Relaxed crystal structures

Ni4Be3B (Im-3m), relaxed in r2SCAN:
{"group": "Im-3m", "cell": {"a": 5.118}, "sites": [["Ni", "8c", 0.25, 0.25, 0.25], ["Be", "6b", 0, 0.5, 0.5], ["B", "2a", 0, 0, 0]]}
